Relaxed crystal structures

K2Co(HPO3)2·2H2O (C2/m), relaxed in r2SCAN:
{"group": "C2/m", "cell": {"a": 12.583, "b": 5.304, "c": 7.32, "beta": 115.98}, "sites": [["K", "4i", 0.3372, 0, 0.2131], ["Co", "2a", 0, 0, 0], ["H", "4i", 0.2302, 0, 0.6139], ["H", "8j", 0.031, 0.1488, 0.3505], ["P", "4i", 0.3509, 0, 0.7571], ["O", "4i", 0.0159, 0, 0.7166], ["O", "4i", 0.4223, 0, 0.6339], ["O", "8j", 0.1342, 0.263, 0.1155]]}

BaRe(PO4)2 (C2/m), relaxed in r2SCAN:
{"group": "C2/m", "cell": {"a": 8.224, "b": 5.232, "c": 7.859, "beta": 94.33}, "sites": [["Ba", "2c", 0, 0, 0.5], ["Re", "2a", 0, 0, 0], ["P", "4i", 0.3699, 0, 0.2075], ["O", "4i", 0.2379, 0, 0.0605], ["O", "4i", 0.314, 0, 0.3864], ["O", "8j", 0.4787, 0.2405, 0.1875]]}

PdAsPO6 (P312), relaxed in r2SCAN:
{"group": "P312", "cell": {"a": 4.692, "c": 4.693}, "sites": [["Pd", "1a", 0, 0, 0], ["As", "1d", "1/3", "2/3", 0.5], ["P", "1f", "2/3", "1/3", 0.5], ["O", "6l", 0.3843, 0.0174, 0.2926]]}

NaRu(PO4)2 (C2/m), relaxed in r2SCAN:
{"group": "C2/m", "cell": {"a": 7.975, "b": 5.209, "c": 7.227, "beta": 90.46}, "sites": [["Na", "2c", 0, 0, 0.5], ["Ru", "2a", 0, 0, 0], ["P", "4i", 0.3571, 0, 0.2176], ["O", "4i", 0.2361, 0, 0.0469], ["O", "4i", 0.2789, 0, 0.4016], ["O", "8j", 0.4727, 0.2409, 0.1918]]}
